Relaxed point defects in Pt3SnBi2 (P63/mmc)

Each is one defect in a periodic cell, named by the atoms that it adds and removes. Nearby atoms may have rearranged, and its site needn't be the most stable one. Unless it was free, the lattice is the bulk crystal's, which may come from another functional.

One Pt vacancy (Bi28Pt41Sn14), relaxed in r2SCAN+rVV10:
83
Lattice="-8.5416 -7.3973 0 10.6771 -3.6986 0 0 0 16.5771" pbc="T T T"
Pt 4.243 -7.429 0.004
Pt 2.122 -3.658 0.004
Pt 6.448 -3.707 0.004
Bi 0.075 -9.906 1.403
Bi -6.481 -6.208 1.403
Bi -2.135 -6.164 1.36
Bi 2.122 -6.16 1.41
Bi 6.409 -6.178 1.41
Bi 4.282 -2.456 1.41
Bi 0 -2.379 1.403
Pt -4.279 -7.354 2.794
Pt -0.033 -7.426 2.794
Pt 4.285 -7.43 2.797
Pt -2.094 -3.713 2.794
Pt 2.1 -3.694 2.797
Pt 6.428 -3.67 2.797
Pt 0 0 2.819
Sn -2.142 -8.629 4.122
Sn 2.137 -8.631 4.146
Sn -4.267 -4.926 4.122
Sn 0.003 -4.938 4.122
Sn 4.271 -4.932 4.11
Sn 8.541 -4.93 4.146
Sn 2.134 -1.234 4.146
Pt -4.271 -7.401 5.479
Pt 0.004 -7.395 5.479
Pt 4.28 -7.391 5.481
Pt -2.139 -3.696 5.479
Pt 2.136 -3.71 5.481
Pt 6.396 -3.694 5.481
Pt 0 0 5.517
Bi -0.007 -9.861 6.874
Bi -6.401 -6.159 6.874
Bi -2.135 -6.164 6.865
Bi 2.141 -6.165 6.873
Bi 6.404 -6.159 6.873
Bi 0.001 -2.473 6.874
Bi 4.267 -2.471 6.873
Pt -4.264 -7.396 8.285
Pt -0.005 -7.392 8.285
Pt 4.273 -7.391 8.292
Pt -2.138 -3.705 8.285
Pt 2.14 -3.704 8.292
Pt 6.399 -3.7 8.292
Pt 0 0 8.289
Bi -2.132 -8.625 9.704
Bi 2.134 -8.623 9.703
Bi -4.268 -4.937 9.704
Bi -0.006 -4.931 9.704
Bi 4.271 -4.932 9.712
Bi 8.536 -4.936 9.703
Bi 2.142 -1.235 9.703
Pt -4.261 -7.402 11.096
Pt -0.001 -7.386 11.096
Pt 4.274 -7.399 11.099
Pt -2.145 -3.705 11.096
Pt 2.132 -3.701 11.099
Pt 6.406 -3.694 11.099
Pt 0 0 11.06
Sn 0.001 -9.862 12.431
Sn -6.406 -6.166 12.431
Sn -0.002 -2.465 12.431
Sn -2.135 -6.164 12.467
Sn 2.133 -6.158 12.455
Sn 6.402 -6.17 12.455
Sn 4.278 -2.467 12.455
Pt -4.292 -7.425 13.78
Pt 0.035 -7.402 13.78
Pt 4.229 -7.383 13.783
Pt -2.149 -3.666 13.78
Pt 2.168 -3.67 13.783
Pt 6.415 -3.742 13.783
Pt 0 0 13.758
Bi 2.136 -8.717 15.174
Bi -2.146 -8.64 15.167
Bi -4.274 -4.917 15.167
Bi 0.014 -4.936 15.167
Bi 4.271 -4.932 15.218
Bi 8.616 -4.888 15.174
Bi 2.06 -1.19 15.174
Pt -4.313 -7.389 16.573
Pt 0.014 -7.438 16.573
Pt -2.107 -3.667 16.573
